Relaxed structures: F-43m GaP(111)A on P63mc PbI2(0001) [4H polytype]

4 cells of GaP(111)A on 3 of PbI2(0001), with [1-10] along [1-100]; the film is strained by +3.0% and +3.0% in the plane and −1.1% along its normal. The learned potential PET-MAD placed the film on the substrate, for up to three pairs of terminations. DFT then relaxed up to 6 Å on each side of the interface, with the rest of the substrate held and the rest of the film rigid, and the same atoms of each slab alone.

The interface (32 Ga, 24 I, 32 P and 12 Pb atoms), relaxed in r2SCAN+rVV10:
100
Lattice="0 7.915 0 -6.8545 -3.9575 0 0 0 64" pbc="T T F"
I -4.572 2.634 6.825
I -0.002 2.634 6.825
I -2.287 6.591 6.825
Pb -2.286 1.314 8.71
Pb -4.57 5.272 8.71
Pb -0.001 5.272 8.71
I -4.574 -0.005 10.588
I -2.289 3.953 10.588
I -0.004 7.91 10.588
I -4.57 -2.638 13.916
I -2.285 1.319 13.916
I 0 5.277 13.916
Pb -2.285 -1.319 15.798
Pb -4.57 2.638 15.798
Pb 0 2.638 15.798
I -4.57 0 17.679
I 0 0 17.679
I -2.285 3.958 17.679
I -2.285 -1.319 20.977
I -4.57 2.638 20.977
I 0 2.638 20.977
Pb -4.57 -2.638 22.859
Pb -2.285 1.319 22.859
Pb 0 5.277 22.859
I -4.57 0 24.74
I 0 0 24.74
I -2.285 3.958 24.74
I -2.311 1.31 27.684
I -4.393 5.359 28.336
I -6.844 1.044 28.427
Pb -4.265 2.45 29.886
Pb -2.21 -0.929 29.958
Pb -0.341 2.24 30.019
P -2.454 1.339 31.717
I -6.204 3.505 32.091
I -2.472 4.871 32.149
I -5.519 -0.356 32.164
Ga -2.494 1.36 34.077
Ga -5.893 -0.643 34.708
Ga -5.912 3.371 34.699
Ga -2.525 5.314 34.706
P -0.284 1.37 35.243
P -3.581 -0.551 35.258
P -3.607 3.266 35.251
P -0.208 5.318 35.328
Ga -3.597 -0.61 37.625
Ga -0.222 1.369 37.617
Ga -3.633 3.301 37.622
Ga -0.2 5.313 37.677
P -4.768 -2.604 38.349
P -1.331 -0.616 38.395
P -4.768 1.341 38.395
P -1.354 3.335 38.389
Ga -4.774 -2.613 40.743
Ga -1.347 -0.634 40.743
Ga -4.774 1.345 40.743
Ga -1.347 3.323 40.743
P -5.916 -0.633 41.488
P -2.489 1.346 41.488
P -5.916 3.325 41.488
P -2.489 5.304 41.488
Ga -5.916 -0.634 43.845
Ga -2.489 1.345 43.845
Ga -5.916 3.323 43.845
Ga -2.489 5.302 43.845
P -3.631 -0.633 44.589
P -0.204 1.346 44.589
P -3.631 3.325 44.589
P -0.204 5.304 44.589
Ga -3.631 -0.634 46.946
Ga -0.204 1.345 46.946
Ga -3.631 3.323 46.946
Ga -0.204 5.302 46.946
P -4.773 -2.611 47.691
P -1.346 -0.633 47.691
P -4.773 1.346 47.691
P -1.346 3.325 47.691
Ga -4.774 -2.613 50.048
Ga -1.347 -0.634 50.048
Ga -4.774 1.345 50.048
Ga -1.347 3.323 50.048
P -5.916 -0.633 50.792
P -2.489 1.346 50.792
P -5.916 3.325 50.792
P -2.489 5.304 50.792
Ga -2.486 1.349 53.147
Ga -5.923 -0.61 53.157
Ga -5.923 3.309 53.158
Ga -2.465 5.307 53.157
P -3.639 -0.65 53.904
P -0.177 1.351 53.907
P -3.639 3.349 53.904
P -0.202 5.307 53.882
Ga -3.393 -0.219 56.217
Ga -0.675 1.348 56.22
Ga -3.393 2.914 56.216
Ga -0.205 5.307 56.246
P -1.328 -0.661 57.195
P -4.807 1.349 57.192
P -1.329 3.357 57.191

The strained slab of F-43m GaP(111)A alone (32 Ga and 32 P atoms), relaxed in r2SCAN+rVV10:
64
Lattice="0 7.915 0 -6.8545 -3.9575 0 0 0 38.4" pbc="T T F"
P -1.331 3.341 7.019
Ga -6.183 -0.626 8.501
Ga -2.33 1.608 8.494
Ga -2.341 5.071 8.501
P -3.616 -0.618 8.94
Ga -5.909 3.325 9.347
P -0.183 1.341 9.527
P -3.636 3.334 9.527
P -0.191 5.316 9.539
Ga -3.619 -0.622 11.48
Ga -0.179 1.336 11.872
Ga -3.641 3.335 11.872
Ga -0.18 5.332 11.879
P -4.733 -2.555 12.513
P -1.386 -0.623 12.514
P -4.735 1.311 12.514
P -1.335 3.333 12.544
Ga -4.762 -2.604 14.882
Ga -1.335 -0.626 14.882
Ga -4.762 1.353 14.882
Ga -1.335 3.332 14.882
P -5.904 -0.624 15.627
P -2.476 1.355 15.627
P -5.904 3.333 15.627
P -2.476 5.312 15.627
Ga -5.904 -0.626 17.984
Ga -2.477 1.353 17.984
Ga -5.904 3.332 17.984
Ga -2.477 5.311 17.984
P -3.619 -0.624 18.728
P -0.192 1.355 18.728
P -3.619 3.333 18.728
P -0.192 5.312 18.728
Ga -3.619 -0.626 21.085
Ga -0.192 1.353 21.085
Ga -3.619 3.332 21.085
Ga -0.192 5.311 21.085
P -4.761 -2.603 21.83
P -1.334 -0.624 21.83
P -4.761 1.355 21.83
P -1.334 3.333 21.83
Ga -4.762 -2.604 24.187
Ga -1.335 -0.626 24.187
Ga -4.762 1.353 24.187
Ga -1.335 3.332 24.187
P -5.904 -0.624 24.931
P -2.476 1.355 24.931
P -5.904 3.333 24.931
P -2.476 5.312 24.931
Ga -5.911 -0.601 27.296
Ga -2.473 1.358 27.286
Ga -5.911 3.318 27.297
Ga -2.453 5.316 27.296
P -3.627 -0.641 28.043
P -0.165 1.359 28.046
P -3.627 3.357 28.043
P -0.19 5.315 28.021
Ga -3.381 -0.21 30.356
Ga -0.662 1.357 30.359
Ga -3.38 2.922 30.355
Ga -0.193 5.316 30.385
P -1.316 -0.653 31.334
P -4.795 1.357 31.331
P -1.317 3.365 31.329

The interface (32 Ga, 24 I, 32 P and 12 Pb atoms), relaxed in r2SCAN+rVV10:
100
Lattice="0 7.915 0 -6.8545 -3.9575 0 0 0 64.8" pbc="T T F"
I -4.572 2.634 6.671
I -0.002 2.634 6.671
I -2.287 6.591 6.671
Pb -2.286 1.314 8.557
Pb -4.57 5.272 8.557
Pb -0.001 5.272 8.557
I -4.574 -0.005 10.434
I -2.289 3.953 10.434
I -0.004 7.91 10.434
I -4.57 -2.638 13.763
I -2.285 1.319 13.763
I 0 5.277 13.763
Pb -2.285 -1.319 15.645
Pb -4.57 2.638 15.645
Pb 0 2.638 15.645
I -4.57 0 17.525
I 0 0 17.525
I -2.285 3.958 17.525
I -2.285 -1.319 20.823
I -4.57 2.638 20.823
I 0 2.638 20.823
Pb -4.57 -2.638 22.706
Pb -2.285 1.319 22.706
Pb 0 5.277 22.706
I -4.57 0 24.586
I 0 0 24.586
I -2.285 3.958 24.586
I -4.585 -2.629 27.865
I -2.29 1.347 27.866
I -0.016 5.273 27.863
Pb -2.278 -1.305 29.735
Pb -0.023 2.638 29.749
Pb -4.593 2.664 29.743
I -4.563 0.012 31.642
I -0.011 0.001 31.639
I -2.306 3.972 31.569
Ga -4.529 0.031 35.016
P -5.409 -2.123 35.127
Ga -0.844 2.146 35.064
P -5.392 2.191 35.124
Ga -0.837 5.821 35.062
P -2.075 0.023 35.197
P -2.252 3.979 35.178
Ga -5.491 -1.961 37.524
Ga -5.489 2.017 37.522
Ga -2.07 0.027 37.611
Ga -2.06 3.985 37.559
P -6.624 0.028 38.323
P -3.213 2.013 38.322
P -6.631 3.985 38.318
P -3.214 5.956 38.321
Ga -6.64 0.019 40.682
Ga -3.213 1.998 40.682
Ga -6.64 3.977 40.682
Ga -3.213 5.955 40.682
P -4.355 0.021 41.426
P -0.928 1.999 41.426
P -4.355 3.978 41.426
P -0.928 5.957 41.426
Ga -4.355 0.019 43.783
Ga -0.928 1.998 43.783
Ga -4.355 3.977 43.783
Ga -0.928 5.955 43.783
P -5.497 -1.958 44.528
P -2.07 0.021 44.528
P -5.497 1.999 44.528
P -2.07 3.978 44.528
Ga -5.498 -1.96 46.885
Ga -2.071 0.019 46.885
Ga -5.498 1.998 46.885
Ga -2.071 3.977 46.885
P -6.64 0.021 47.63
P -3.212 1.999 47.63
P -6.64 3.978 47.63
P -3.212 5.957 47.63
Ga -6.64 0.019 49.987
Ga -3.213 1.998 49.987
Ga -6.64 3.977 49.987
Ga -3.213 5.955 49.987
P -4.355 0.021 50.731
P -0.928 1.999 50.731
P -4.355 3.978 50.731
P -0.928 5.957 50.731
Ga -4.331 0.016 53.117
Ga -0.949 1.982 53.105
Ga -4.346 3.972 53.078
Ga -0.935 5.995 53.117
P -5.511 -1.974 53.74
P -2.07 3.981 53.747
P -5.488 2.003 53.775
P -2.08 0.034 54.071
Ga -5.56 -1.859 56.075
Ga -5.545 1.864 56.143
Ga -1.966 3.996 56.078
Ga -2.035 0.099 56.62
P -3.281 5.878 56.946
P -6.683 -0.014 56.951
P -3.288 2.179 56.977
P -6.453 3.962 56.985
Ga -4.305 4.077 58.144

The strained slab of F-43m GaP(111)A alone (32 Ga and 32 P atoms), relaxed in r2SCAN+rVV10:
64
Lattice="0 7.915 0 -6.8545 -3.9575 0 0 0 38.4" pbc="T T F"
P -5.401 -2.108 7.735
Ga -4.519 0.04 7.672
P -5.384 2.195 7.731
Ga -0.836 2.159 7.672
P -2.249 3.987 7.736
Ga -0.829 5.824 7.672
P -2.063 0.033 7.798
Ga -5.485 -1.947 10.13
Ga -5.483 2.022 10.126
Ga -2.065 3.993 10.13
Ga -2.06 0.035 10.21
P -6.629 0.038 10.92
P -3.205 2.021 10.917
P -6.623 3.994 10.917
P -3.206 5.966 10.918
Ga -6.631 0.032 13.277
Ga -3.204 2.011 13.277
Ga -6.631 3.99 13.277
Ga -3.204 5.969 13.277
P -4.346 0.034 14.022
P -0.919 2.013 14.022
P -4.346 3.991 14.022
P -0.919 5.97 14.022
Ga -4.346 0.032 16.379
Ga -0.919 2.011 16.379
Ga -4.346 3.99 16.379
Ga -0.919 5.969 16.379
P -5.488 -1.945 17.123
P -2.061 0.034 17.123
P -5.488 2.013 17.123
P -2.061 3.991 17.123
Ga -5.489 -1.946 19.48
Ga -2.062 0.032 19.48
Ga -5.489 2.011 19.48
Ga -2.062 3.99 19.48
P -6.631 0.034 20.225
P -3.204 2.013 20.225
P -6.631 3.991 20.225
P -3.204 5.97 20.225
Ga -6.631 0.032 22.582
Ga -3.204 2.011 22.582
Ga -6.631 3.99 22.582
Ga -3.204 5.969 22.582
P -4.346 0.034 23.326
P -0.919 2.013 23.326
P -4.346 3.991 23.326
P -0.919 5.97 23.326
Ga -4.322 0.029 25.712
Ga -0.94 1.996 25.7
Ga -4.337 3.986 25.674
Ga -0.926 6.008 25.712
P -5.502 -1.961 26.335
P -2.061 3.994 26.343
P -5.479 2.016 26.371
P -2.071 0.047 26.666
Ga -5.551 -1.845 28.671
Ga -5.536 1.878 28.739
Ga -1.957 4.009 28.674
Ga -2.026 0.112 29.215
P -6.675 0 29.547
P -3.272 5.891 29.541
P -3.279 2.192 29.572
P -6.444 3.976 29.58
Ga -4.296 4.091 30.739
